Relaxed surfaces of MgIn4Te4 (R-3m)

Miller indices refer to the conventional cell with roughly a = 4.3 Å, c = 150.0 Å. A slab's termination, or an adsorbate's site, needn't be the most stable one. Unless it was free, the lattice is the bulk crystal's, which may come from another functional.

A (0001) slab (12 In, 3 Mg and 12 Te atoms), relaxed in r2SCAN+rVV10 with the first 21 atoms held:
27
Lattice="4.3366 0 0 -2.1683 3.7556 0 0 0 61.7681" pbc="T T F"
Te 0 0 12.262
In 2.168 1.252 14.191
Te 0 2.504 16.135
In 0 0 17.841
In 2.168 1.252 19.746
Te 0 2.504 21.527
In 0 0 23.391
Te 2.168 1.252 25.257
Mg 0 2.504 26.888
Te 0 0 28.52
In 2.168 1.252 30.385
Te 0 2.504 32.249
In 0 0 34.031
In 2.168 1.252 35.935
Te 0 2.504 37.641
In 0 0 39.585
Te 2.168 1.252 41.514
Mg 0 2.504 43.073
Te 0 0 44.793
In 2.168 1.252 46.606
Te 0 2.504 48.981
In 0 0 7.056
Te 2.168 1.252 8.976
Mg 0 2.504 10.638
In 0 0 50.387
In 0 0 53.175
Te 2.168 1.252 54.539

A (0 1 -1 29) slab (48 In, 12 Mg and 48 Te atoms), relaxed in r2SCAN+rVV10 with the first 36 atoms held:
108
Lattice="4.3366 0 0 2.1683 61.6302 0 0 0 26.3101" pbc="T T F"
In 4.337 54.93 10.999
Te 2.168 57.046 10.992
In 4.337 59.354 11.126
Mg 2.168 2.017 11.157
Te 4.337 4.145 11.159
In 2.168 6.347 11.215
Te 4.337 0.02 11.25
In 2.168 10.878 11.42
Te 4.337 9.003 11.602
Te 4.337 15.018 12.888
In 2.168 13.143 13.07
Te 4.337 24.001 13.24
In 2.168 17.674 13.275
Te 4.337 19.876 13.331
Mg 2.168 22.004 13.333
In 2.168 26.297 13.364
Te 4.337 28.606 13.498
In 2.168 30.722 13.491
In 4.337 32.998 13.602
Te 2.168 35.175 13.639
In 4.337 37.419 13.726
Te 2.168 43.775 13.712
Te 2.168 39.664 13.813
Mg 4.337 41.72 13.762
In 4.337 46.02 13.799
Te 2.168 48.264 13.886
In 4.337 50.441 13.923
In 2.168 52.717 14.034
Te 4.337 54.833 14.027
Te 2.168 1.932 14.194
In 4.337 4.135 14.25
In 2.168 57.142 14.161
Mg 2.168 61.435 14.192
Te 4.337 59.438 14.285
In 4.337 8.666 14.455
Te 2.168 6.791 14.637
In 2.168 21.959 7.17
Te 4.337 24.275 7.151
Te 4.337 28.248 7.169
In 2.168 30.581 7.338
Te 4.337 33.039 7.255
Te 2.168 39.524 7.444
Mg 2.168 26.246 7.467
In 4.337 37.383 7.558
Te 2.168 43.976 7.609
Te 2.168 47.94 7.57
Te 2.168 52.847 7.632
In 4.337 13.378 7.688
In 2.168 35.051 7.659
In 4.337 41.756 7.739
In 4.337 50.36 7.702
Mg 4.337 46.035 7.904
Te 4.337 59.397 7.931
In 4.337 54.867 8.008
In 2.168 57.251 7.98
Te 2.168 6.28 8.141
In 4.337 8.742 8.082
In 0 -0.004 8.219
Te 2.168 2.203 8.16
Mg 4.337 4.349 8.351
Te 2.168 11.511 8.709
Te 2.168 17.573 9.75
In 4.337 15.564 9.829
Mg 4.337 24.091 10.033
In 4.337 19.755 10.237
In 4.337 28.417 10.188
Te 2.168 22.127 10.348
Te 2.168 26.204 10.314
In 4.337 32.902 10.263
Te 2.168 30.721 10.464
Mg 2.168 43.877 10.532
Te 4.337 37.318 10.588
In 2.168 39.564 10.569
In 2.168 48.176 10.59
In 2.168 52.644 10.639
In 2.168 35.175 10.667
Te 4.337 41.82 10.783
Te 4.337 45.901 10.758
Te 4.337 50.438 10.867
In 4.337 10.969 16.032
Te 2.168 12.785 15.992
Mg 4.337 19.855 16.157
In 4.337 24.126 16.185
In 4.337 15.753 16.287
Te 2.168 21.933 16.353
In 4.337 28.451 16.502
In 2.168 30.822 16.47
Te 2.168 17.94 16.583
Te 2.168 26.269 16.591
Mg 2.168 39.535 16.613
Te 4.337 32.821 16.718
In 2.168 43.797 16.698
In 2.168 35.281 16.803
Te 4.337 41.627 16.806
Te 4.337 37.617 16.863
In 2.168 48.166 16.89
In 4.337 50.508 16.905
Te 4.337 46.018 16.965
Mg 4.337 59.187 17.07
Te 2.168 52.524 17.155
In 4.337 54.946 17.162
In 2.168 1.751 17.268
Te 2.168 57.266 17.315
Te 2.168 61.247 17.258
In 2.168 5.863 17.41
Te 4.337 4.141 17.874
In 2.168 8.465 18.48
Te 4.337 10.276 18.863

A (0 1 -1 23) slab (48 In, 12 Mg and 48 Te atoms), relaxed in r2SCAN+rVV10 with the first 39 atoms held:
108
Lattice="4.3366 0 0 2.1683 57.5267 0 0 0 27.2146" pbc="T T F"
Te 4.337 2.637 11.432
Te 4.337 22.602 11.407
Te 4.337 17.723 11.478
In 2.168 0.341 11.551
In 2.168 20.406 11.583
Te 2.168 55.557 11.661
In 2.168 15.878 11.857
In 4.337 53.454 11.891
In 2.168 51.179 12.022
Te 4.337 49.01 12.214
In 2.168 46.77 12.365
Te 4.337 44.528 12.515
Mg 2.168 42.489 12.782
Te 4.337 40.45 13.049
In 2.168 38.208 13.199
Te 4.337 35.968 13.35
In 2.168 33.799 13.542
In 4.337 11.573 13.706
In 4.337 31.524 13.673
Te 2.168 29.42 13.903
In 4.337 7.045 13.981
In 4.337 27.11 14.013
Te 2.168 9.727 14.085
Te 2.168 24.814 14.131
Te 2.168 4.849 14.157
Mg 4.337 2.733 14.38
Mg 4.337 22.838 14.435
Te 2.168 0.757 14.683
Te 2.168 15.844 14.73
Te 2.168 20.722 14.658
In 4.337 18.526 14.834
In 2.168 55.987 14.802
Te 4.337 53.678 14.912
In 4.337 13.998 15.109
In 2.168 51.574 15.142
In 4.337 49.299 15.273
Te 2.168 47.13 15.465
In 4.337 44.89 15.616
Te 2.168 42.648 15.766
In 4.336 15.603 6.394
Te 2.168 33.09 7.293
In 4.336 10.917 7.398
In 4.336 35.241 7.366
Te 2.168 8.467 7.606
Te 2.168 13.824 7.584
Te 2.168 28.378 7.623
In 4.336 30.767 7.556
Te 2.168 4.443 8.012
Mg 4.337 6.567 8.115
Te 2.168 24.449 8.072
Mg 4.336 26.476 8.15
Te 2.169 19.96 8.167
In 4.337 2.232 8.415
In 4.337 17.924 8.393
In 4.337 22.184 8.387
Te 4.337 57.52 8.371
In 2.168 55.396 8.653
Te 2.168 51 8.908
In 4.336 53.034 8.941
In 4.336 48.58 9.126
Te 2.168 46.245 9.264
Te 2.168 42.28 9.746
Mg 4.336 44.354 9.702
Te 2.168 37.842 10.051
In 4.337 40.114 10.062
In 2.168 33.412 10.245
In 2.168 13.529 10.333
In 4.336 35.759 10.407
In 2.168 8.924 10.617
In 2.168 28.941 10.578
Te 4.336 31.169 10.629
Te 4.337 11.662 10.817
Mg 2.168 4.638 10.925
Te 4.337 6.659 10.963
Mg 2.168 24.636 10.984
Te 4.336 26.711 11
Te 2.168 38.577 16.205
Mg 4.337 40.63 16.207
Te 2.169 34.146 16.608
In 4.337 36.337 16.658
In 2.168 29.542 16.838
In 2.168 9.049 16.939
In 4.337 31.883 16.997
In 2.168 25.24 17.109
In 2.168 5.002 17.157
Te 4.337 27.476 17.225
Mg 2.169 21.021 17.447
Te 4.337 23.021 17.447
Mg 2.168 0.815 17.479
Te 4.337 2.909 17.46
Te 4.336 7.37 17.615
In 2.168 11.777 17.679
Te 2.168 56.48 17.946
Te 4.336 13.634 17.987
Te 4.337 19.036 17.986
In 4.337 54.163 18.009
In 2.169 16.859 18.175
In 4.337 49.722 18.216
Te 2.168 51.752 18.253
In 2.169 47.399 18.473
In 2.168 43.071 18.778
Te 4.337 45.307 18.792
Mg 2.169 38.802 19.061
Te 4.337 40.853 19.121
Te 4.337 36.933 19.594
In 2.169 34.514 19.702
In 2.169 30.054 19.877
Te 4.337 32.196 19.952

A (0 1 -1 26) slab (48 In, 12 Mg and 48 Te atoms), relaxed in r2SCAN+rVV10 with the first 54 atoms held:
108
Lattice="4.3366 0 0 0 59.4953 0 0 0 25.3042" pbc="T T F"
In 2.168 38.333 10.341
In 2.168 42.869 10.314
Te 0 36.131 10.396
Mg 2.168 34.006 10.503
Te 0 41.006 10.592
Te 0 27.404 10.675
In 2.168 29.717 10.691
Te 0 32.016 10.698
In 0 23.012 10.796
In 2.168 25.291 10.79
Te 2.168 16.344 10.925
In 0 18.591 10.898
Te 2.168 20.836 10.869
Mg 0 14.294 11.08
Te 2.168 12.243 11.236
Te 2.168 7.752 11.291
In 0 9.997 11.263
In 2.168 3.297 11.371
In 0 5.576 11.364
Te 0 1.184 11.485
Te 0 56.067 11.462
In 2.168 58.367 11.469
Te 0 47.078 11.569
Mg 2.168 54.077 11.657
In 2.168 45.214 11.847
In 2.168 49.75 11.82
Te 0 51.953 11.764
Te 2.168 34.076 13.54
In 0 36.279 13.484
In 0 40.814 13.457
Mg 0 31.951 13.647
Te 2.168 38.951 13.735
Te 2.168 25.35 13.819
In 0 27.662 13.835
Te 2.168 29.961 13.842
In 2.168 20.958 13.94
In 0 23.237 13.934
In 2.168 16.537 14.041
Te 0 18.781 14.013
Te 0 14.29 14.069
Mg 2.168 12.239 14.224
Te 0 5.697 14.435
In 2.168 7.942 14.407
Te 0 10.189 14.379
In 0 1.242 14.514
In 2.168 3.521 14.508
Te 2.168 54.012 14.606
In 0 56.312 14.613
Te 2.168 58.624 14.629
Te 2.168 45.023 14.713
Mg 0 52.023 14.801
Te 2.168 49.898 14.908
In 0 43.16 14.99
In 0 47.695 14.964
Te 2.168 37.972 7.194
In 0 40.213 7.158
Te 2.168 43.199 7.435
Te 2.168 29.513 7.483
Te 2.168 33.964 7.49
Mg 0 35.993 7.584
Te 0 23.001 7.683
In 0 27.384 7.665
In 0 31.729 7.678
Te 0 18.22 7.777
In 2.168 20.561 7.752
In 2.168 25.022 7.825
Te 0 14.235 8.049
Te 0 9.802 8.099
Mg 2.168 16.314 8.106
In 2.168 12.046 8.216
Te 2.168 3.297 8.259
In 2.168 7.669 8.264
Te 2.168 49.502 8.256
Te 2.168 58.027 8.328
In 0 0.853 8.362
In 0 5.322 8.401
In 0 44.861 8.394
In 0 47.692 8.633
Te 2.168 54.038 8.593
In 0 51.876 8.717
Mg 0 56.109 8.663
Mg 2.168 29.92 16.641
In 2.168 34.153 16.587
Te 0 31.99 16.711
In 2.168 38.337 16.671
In 2.168 21.211 16.903
In 2.168 25.68 16.942
In 2.168 41.167 16.91
In 0 18.864 17.041
Te 0 23.236 17.045
Te 0 28.001 16.976
Te 0 36.527 17.049
In 0 14.487 17.088
Mg 0 10.219 17.198
Te 2.168 16.732 17.205
Te 2.168 12.298 17.256
In 0 1.512 17.479
Te 2.168 8.313 17.527
Te 2.168 3.532 17.621
In 0 5.972 17.552
In 2.168 54.3 17.626
In 2.168 58.644 17.639
Mg 2.168 50.035 17.72
Te 0 52.064 17.814
Te 0 56.516 17.821
Te 0 42.83 17.869
In 2.168 45.816 18.146
Te 0 48.057 18.11

A (0 1 -1 20) slab (48 In, 12 Mg and 48 Te atoms), relaxed in r2SCAN+rVV10 with the first 41 atoms held:
108
Lattice="4.3366 0 0 0 55.7419 0 0 0 27.5531" pbc="T T F"
Te 0 42.58 11.406
Te 0 9.617 11.648
Te 0 20.627 11.578
In 2.168 6.934 11.7
Mg 2.168 40.56 11.791
Te 0 15.761 11.934
In 2.168 18.444 11.882
Te 0 4.751 12.004
Te 0 38.54 12.177
Mg 2.168 2.652 12.35
In 2.168 13.941 12.42
In 2.168 36.311 12.457
Te 0 34.083 12.739
Te 0 0.697 12.768
In 2.168 54.153 13.02
In 2.168 31.929 13.057
In 0 29.666 13.32
Te 0 51.854 13.266
In 2.168 49.767 13.618
Te 2.168 27.579 13.672
In 0 25.279 13.917
In 0 47.504 13.881
Te 2.168 22.994 14.169
Te 2.168 45.35 14.199
In 0 9.75 14.517
In 0 43.122 14.48
Mg 0 21.039 14.588
Te 2.168 40.893 14.761
Te 2.168 18.94 14.934
Te 2.168 7.93 15.003
In 0 5.247 15.056
Mg 0 38.873 15.147
In 0 16.757 15.238
Te 2.168 14.074 15.29
Te 2.168 3.064 15.36
Te 2.168 36.853 15.532
Mg 0 0.965 15.705
In 0 12.254 15.776
In 0 34.624 15.813
Te 2.168 32.396 16.094
Te 2.168 54.752 16.124
In 0 13.334 6.973
In 0 28.431 7.045
In 0 50.87 7.345
Te 2.168 48.731 7.385
Te 2.168 26.187 7.481
In 0 46.439 7.774
Te 2.168 44.037 7.981
Mg 0 24.278 8.139
Te 2.168 22.274 8.217
In 0 8.79 8.264
Te 2.168 11.661 8.306
Te 2.168 17.8 8.539
In 0 20.027 8.61
Mg 0 42.185 8.599
Te 2.168 6.386 8.681
In 0 15.762 8.842
Te 2.168 40.146 8.785
Mg 0 4.496 9.203
In 0 37.984 9.186
Te 2.168 35.707 9.308
Te 2.168 2.379 9.356
In 0 33.673 9.747
In 0 0.2 9.757
Te 2.168 53.649 9.854
In 2.168 31.384 10.118
Te 0 29.236 10.183
In 2.168 49.234 10.323
In 0 51.614 10.331
In 2.168 26.923 10.438
Te 0 46.979 10.838
In 2.168 44.782 10.894
Te 0 24.716 10.957
In 2.168 11.477 11.068
Mg 2.168 22.664 11.132
In 2.168 27.947 16.577
In 0 30.242 16.639
Te 2.168 50.286 16.647
In 0 52.516 16.556
Te 0 25.804 16.915
In 2.168 45.717 17.115
In 0 48.07 17.149
In 2.168 23.58 17.4
Te 0 21.421 17.52
Te 0 43.673 17.607
Mg 2.168 19.383 17.708
In 2.168 41.403 17.761
In 2.168 7.487 17.889
Te 0 39.238 18.159
Mg 2.168 37.177 18.331
In 2.168 3.433 18.411
Te 0 17.474 18.374
In 2.168 10.23 18.548
Te 0 5.867 18.646
Te 0 12.104 18.673
In 2.168 15.306 18.677
Te 0 1.323 18.753
Te 0 35.304 18.865
Mg 2.168 55.025 18.921
In 2.168 32.983 19.152
In 2.168 28.495 19.549
Te 0 53.184 19.523
Te 0 30.62 19.588
In 2.168 50.807 19.709
In 0 26.143 19.895
In 2.168 46.366 20.125
Te 0 48.514 20.087
Te 2.168 24.225 20.261

A (0 1 -1 11) slab (36 In, 9 Mg and 36 Te atoms), relaxed in r2SCAN+rVV10 with the first 27 atoms held:
81
Lattice="4.3366 0 0 2.1683 51.6712 0 0 0 24.549" pbc="T T F"
In 2.168 4.565 10.832
In 4.337 18.678 10.838
Te 4.337 27.899 10.79
Te 4.337 37.496 10.846
In 4.337 46.701 10.793
Te 2.168 14.287 10.923
Te 4.337 2.357 11.52
In 4.337 11.665 11.496
Te 2.168 44.569 11.503
Mg 2.168 26.063 11.581
In 2.168 35.445 11.578
Te 2.168 9.584 12.22
In 2.168 0.379 12.272
Te 4.337 24.071 12.329
In 4.337 33.276 12.277
Mg 4.337 42.663 12.274
Mg 4.337 7.593 12.968
Te 2.168 31.298 13.029
Te 2.168 40.757 13.046
In 2.168 49.881 12.971
In 2.168 21.99 13.052
Te 4.337 19.368 13.626
In 2.168 14.977 13.711
In 4.337 29.091 13.717
Te 4.337 47.83 13.703
Te 2.168 5.756 13.759
In 4.337 38.625 13.756
In 2.168 17.957 6.899
Te 2.168 28.715 7.141
In 2.168 47.52 7.086
In 4.337 5.545 7.157
Te 2.168 38.185 7.202
Te 4.337 15.74 7.333
In 2.168 12.996 7.805
Te 2.168 3.383 7.856
Te 4.337 45.429 7.886
Mg 4.337 27.104 8.043
In 4.337 36.457 8.054
Te 4.337 10.563 8.559
In 4.337 1.472 8.683
Te 2.168 25.008 8.77
In 2.168 34.212 8.754
Mg 2.168 43.7 8.861
In 4.337 22.964 9.428
Te 4.337 41.647 9.435
Mg 2.168 8.939 9.487
Te 4.337 32.105 9.515
In 4.337 50.948 9.452
Te 2.168 20.119 9.701
In 2.168 29.902 9.702
In 2.168 39.565 9.812
Te 4.337 6.716 10.089
In 4.337 15.997 10.098
Te 2.168 48.883 10.08
In 2.168 17.659 14.451
Te 2.168 26.939 14.46
Te 2.168 36.443 14.469
In 2.168 45.762 14.737
In 4.337 3.753 14.847
Te 4.337 13.536 14.848
Te 2.168 1.551 15.034
In 2.168 10.692 15.121
Mg 4.337 24.716 15.062
In 4.337 34.378 15.097
Te 4.337 43.679 15.114
Mg 2.168 41.626 15.688
Te 4.337 8.647 15.779
In 2.168 51.115 15.795
In 2.168 32.184 15.866
Te 2.168 23.093 15.99
Mg 2.168 6.551 16.506
In 4.337 48.87 16.495
In 4.337 20.659 16.744
Te 4.337 30.273 16.692
Te 4.337 39.897 16.663
Te 2.168 17.915 17.216
Te 2.168 47.142 17.347
Te 4.337 4.941 17.408
In 2.168 28.11 17.392
In 2.168 37.806 17.463
In 4.337 15.699 17.649

A (0 1 -1 23) slab (48 In, 12 Mg and 48 Te atoms), relaxed in r2SCAN+rVV10 with the first 41 atoms held:
108
Lattice="4.3366 0 0 2.1683 57.5267 0 0 0 27.1944" pbc="T T F"
Te 2.168 54.145 11.203
Mg 4.337 32.064 11.451
Mg 4.337 52.168 11.506
Te 2.168 50.053 11.729
Te 2.168 30.088 11.755
Te 2.168 45.174 11.801
In 4.337 27.791 11.873
In 4.337 47.856 11.906
Te 2.168 25.481 11.984
In 4.337 23.378 12.214
In 4.337 43.329 12.18
In 2.168 21.103 12.344
Te 4.337 18.934 12.536
In 2.168 16.694 12.687
Te 4.337 14.452 12.837
Mg 2.168 12.413 13.105
Te 4.337 10.374 13.372
In 2.168 8.132 13.522
Te 4.337 5.892 13.673
In 2.168 3.723 13.865
In 4.337 1.448 13.995
In 2.168 39.024 14.029
Te 4.337 56.871 14.225
In 2.168 34.496 14.304
In 2.168 54.561 14.336
Te 4.337 37.178 14.408
Te 4.337 32.3 14.48
Te 4.337 52.265 14.454
Mg 2.168 30.184 14.703
Mg 2.168 50.289 14.758
Te 4.337 28.208 15.006
Te 4.337 48.173 14.981
In 2.168 25.912 15.125
Te 4.337 43.295 15.052
Te 4.337 23.602 15.235
In 2.168 45.977 15.157
In 2.168 41.449 15.431
In 2.168 21.498 15.465
In 4.337 19.223 15.596
Te 2.168 17.054 15.788
In 4.337 14.814 15.939
Te 4.337 9.548 7.234
In 2.168 7.613 7.508
Te 2.168 3.148 7.594
In 2.168 38.007 7.614
In 4.337 5.264 7.756
In 4.337 0.79 7.886
Te 4.337 35.816 7.894
Te 4.337 41.257 7.917
Te 4.337 55.953 7.93
In 2.168 43.094 8.165
Te 4.337 47.461 8.294
Te 4.337 52.013 8.436
Mg 2.168 54.067 8.399
Te 4.337 31.843 8.451
Mg 2.168 33.839 8.464
Te 4.337 27.387 8.691
In 2.168 49.886 8.658
In 2.168 29.608 8.755
In 2.168 45.796 8.945
In 2.168 25.276 8.981
Te 2.168 20.912 9.231
In 4.337 22.936 9.273
In 4.337 18.497 9.443
Te 2.168 16.158 9.556
Mg 4.337 14.318 10.019
In 4.337 10.075 10.108
Te 2.168 12.175 10.153
Te 2.168 7.806 10.511
In 2.168 3.331 10.565
In 4.337 5.638 10.749
In 4.337 40.84 10.825
Te 4.337 1.165 11.001
In 4.337 36.366 10.986
Te 2.168 38.971 11.01
In 4.337 56.387 10.975
Te 2.168 34.162 11.263
Te 2.168 12.614 16.044
Mg 4.337 10.526 16.42
Te 2.168 8.508 16.51
In 4.337 6.245 16.917
In 4.337 1.771 16.972
Te 2.168 3.94 17.043
In 4.337 56.97 17.219
In 4.337 32.591 17.451
In 4.337 36.791 17.481
In 4.337 52.611 17.499
Te 2.168 54.915 17.535
Mg 4.337 28.335 17.808
Te 2.168 30.44 17.758
Te 2.168 34.774 17.792
Mg 4.337 48.305 17.792
Te 2.168 50.398 17.759
Te 2.168 40.975 18.173
Te 2.168 46.365 18.216
In 4.337 24.135 18.333
Te 2.168 26.449 18.256
In 4.337 19.672 18.534
In 4.337 43.99 18.489
Te 2.168 21.694 18.569
In 2.168 17.353 18.796
In 2.168 13.008 19.052
Te 4.337 15.232 19.066
Mg 2.168 8.758 19.343
In 4.337 39.222 19.301
Te 4.337 10.797 19.36
Te 4.337 6.851 19.918
In 2.168 4.57 20.209

A (0 1 -1 20) slab (48 In, 12 Mg and 48 Te atoms), relaxed in r2SCAN+rVV10 with the first 42 atoms held:
108
Lattice="4.3366 0 0 0 55.7419 0 0 0 27.7982" pbc="T T F"
Te 0 42.58 11.406
Te 0 9.617 11.648
Te 0 20.627 11.578
In 2.168 6.934 11.7
Mg 2.168 40.56 11.791
Te 0 15.761 11.934
In 2.168 18.444 11.882
Te 0 4.751 12.004
Te 0 38.54 12.177
Mg 2.168 2.652 12.35
In 2.168 13.941 12.42
In 2.168 36.311 12.457
Te 0 34.083 12.739
Te 0 0.697 12.768
In 2.168 54.153 13.02
In 2.168 31.929 13.057
In 0 29.666 13.32
Te 0 51.854 13.266
In 2.168 49.767 13.618
Te 2.168 27.579 13.672
In 0 25.279 13.917
In 0 47.504 13.881
Te 2.168 22.994 14.169
Te 2.168 45.35 14.199
In 0 9.75 14.517
In 0 43.122 14.48
Mg 0 21.039 14.588
Te 2.168 40.893 14.761
Te 2.168 18.94 14.934
Te 2.168 7.93 15.003
In 0 5.247 15.056
Mg 0 38.873 15.147
In 0 16.757 15.238
Te 2.168 14.074 15.29
Te 2.168 3.064 15.36
Te 2.168 36.853 15.532
Mg 0 0.965 15.705
In 0 12.254 15.776
In 0 34.624 15.813
Te 2.168 32.396 16.094
Te 2.168 54.752 16.124
In 0 52.466 16.376
In 0 13.482 7.302
In 0 50.832 7.337
Te 2.168 26.21 7.408
Te 2.168 48.708 7.388
In 0 46.407 7.775
Te 2.168 44.014 7.983
Mg 0 24.537 8.058
Te 2.168 22.257 8.249
In 0 8.689 8.313
Te 2.168 11.706 8.307
Te 2.168 17.916 8.437
In 0 20.18 8.642
Mg 0 42.161 8.602
Te 2.168 6.351 8.653
Te 2.168 40.124 8.791
In 0 15.995 8.909
Mg 0 4.454 9.215
In 0 37.955 9.19
Te 2.168 35.679 9.311
Te 2.168 2.367 9.366
In 0 0.182 9.76
In 0 33.636 9.751
Te 2.168 53.632 9.874
In 2.168 26.951 10.139
In 2.168 31.314 10.111
Te 0 29.153 10.292
In 2.168 49.217 10.332
In 0 51.601 10.31
Te 0 46.976 10.836
Te 0 24.795 10.949
In 2.168 44.775 10.897
In 2.168 11.465 11.09
Mg 2.168 22.705 11.148
In 2.168 27.911 16.57
In 0 30.228 16.635
Te 2.168 50.256 16.625
Te 0 25.809 16.976
In 2.168 45.718 17.12
In 0 48.054 17.14
In 2.168 23.542 17.357
Te 0 21.289 17.617
Te 0 43.689 17.617
Mg 2.168 19.129 17.734
In 2.168 41.416 17.761
In 2.168 7.767 18.046
Te 0 39.253 18.161
In 2.168 3.544 18.336
Te 0 17.285 18.303
Mg 2.168 37.205 18.329
Te 0 5.814 18.462
Te 0 12.01 18.565
In 2.168 14.876 18.636
Te 0 1.391 18.74
Te 0 35.34 18.866
Mg 2.168 55.075 18.912
In 2.168 33.036 19.162
Te 0 53.199 19.44
In 2.168 28.58 19.499
Te 0 30.615 19.609
In 2.168 50.895 19.636
In 2.168 10.278 19.721
In 0 26.287 19.966
In 2.168 46.442 20.125
Te 0 48.6 20.062
Te 2.168 24.169 20.366
In 0 21.925 20.746

A (11-26) slab (60 In, 15 Mg and 60 Te atoms), relaxed in r2SCAN+rVV10 with the first 55 atoms held:
135
Lattice="7.5112 0 0 2.5037 49.9909 0 0 0 26.4015" pbc="T T F"
Mg 6.259 49.427 11.041
Te 1.252 1.061 11.182
In 5.007 25.827 11.162
In 6.259 2.92 11.344
Te 2.504 27.229 11.284
Te 3.756 4.776 11.506
In 7.511 29.595 11.49
Te 5.007 31.401 11.648
In 1.252 6.551 11.66
In 6.259 8.448 11.825
Mg 2.504 33.115 11.797
Te 7.511 34.668 11.932
Te 3.756 10.148 11.973
In 1.252 12.085 12.142
In 5.007 36.589 12.099
Te 6.259 14.007 12.309
Te 2.504 38.526 12.268
Mg 3.756 15.56 12.445
In 7.511 40.226 12.416
Te 1.252 17.273 12.594
In 5.007 42.123 12.581
Te 2.504 43.898 12.736
In 6.259 19.08 12.751
In 7.511 45.754 12.897
Te 3.756 21.445 12.957
In 1.252 22.847 13.079
Te 5.007 47.613 13.059
Mg 2.504 49.239 13.201
Te 5.007 0.873 13.342
In 8.763 25.639 13.322
Te 6.259 27.041 13.444
In 2.504 2.732 13.504
Te 7.511 4.588 13.666
In 3.756 29.407 13.65
In 5.007 6.363 13.82
Te 8.763 31.213 13.808
In 2.504 8.26 13.986
Mg 6.259 32.927 13.957
Te 7.511 9.96 14.134
Te 3.756 34.48 14.092
In 5.007 11.897 14.302
In 8.763 36.401 14.259
Te 6.259 38.338 14.428
Te 2.504 13.819 14.47
Mg 7.511 15.372 14.605
In 3.756 40.038 14.576
In 8.763 41.935 14.741
Te 5.007 17.085 14.754
In 2.504 18.891 14.911
Te 6.259 43.71 14.896
Te 7.511 21.257 15.117
In 3.756 45.566 15.058
In 5.007 22.659 15.239
Te 8.763 47.425 15.219
Mg 6.259 49.05 15.361
In 7.302 29.825 7.18
Te 4.807 31.756 7.316
Te 7.752 34.935 7.562
In 5.091 36.903 7.568
Te 2.314 38.838 7.92
Mg 2.54 33.314 7.973
In 1.637 26.905 8.343
Te 2.706 44.194 8.357
In 7.415 46.173 8.352
In 7.612 40.688 8.5
Te 3.715 22.159 8.577
In 4.947 42.316 8.628
Te 4.834 48.08 8.775
In 2.56 3.052 8.996
Te 5.192 1.194 9.166
In 1.47 23.903 9.202
Te 6.26 27.59 9.217
In 3.814 29.711 9.297
Mg 9.951 49.518 9.305
Mg 6.262 33.217 9.371
Te 7.399 5.043 9.475
Te 8.65 31.496 9.567
In 8.718 36.663 9.695
In 5.066 6.769 9.772
Te 3.812 34.981 9.837
In 2.428 8.538 9.9
Te 7.611 10.31 9.939
In 4.913 12.38 9.873
Te 6.256 38.587 10.088
In 3.645 40.17 10.132
Te 2.282 14.158 10.294
In 2.798 19.548 10.281
In 8.909 42.545 10.365
Te 5.128 17.433 10.491
In 3.777 46.002 10.487
Mg 7.485 15.841 10.623
Te 6.276 44.116 10.576
Te 7.51 21.702 10.779
In 5.011 23.035 10.856
Te 8.73 47.607 10.942
Te 1.285 0.879 15.46
In 5.004 25.451 15.545
Te 2.505 26.784 15.622
Te 3.739 4.371 15.825
Mg 2.53 32.646 15.778
In 6.238 2.484 15.914
Te 4.887 31.053 15.91
In 1.106 5.942 16.037
In 7.217 28.938 16.12
Te 7.733 34.328 16.108
In 6.37 8.316 16.269
Te 3.759 9.899 16.313
In 5.102 36.107 16.528
Te 2.404 38.176 16.463
In 7.587 39.948 16.501
Te 6.202 13.506 16.565
In 4.949 41.717 16.63
In 1.297 11.824 16.706
Te 1.365 16.991 16.835
Te 2.616 43.443 16.927
Mg 3.753 15.27 17.03
In 6.201 18.775 17.104
Mg 2.568 48.959 17.097
Te 3.755 20.896 17.185
In 8.545 24.583 17.199
Te 4.823 47.292 17.235
In 7.455 45.434 17.406
Te 5.181 0.406 17.626
In 5.068 6.171 17.773
Te 6.3 26.327 17.825
In 2.403 7.798 17.902
In 2.6 2.314 18.05
Te 7.309 4.292 18.045
In 8.378 21.581 18.059
Mg 7.475 15.172 18.429
Te 7.701 9.648 18.482
In 4.923 11.583 18.833
Te 2.263 13.552 18.84
Te 5.208 16.731 19.086
In 2.713 18.661 19.221
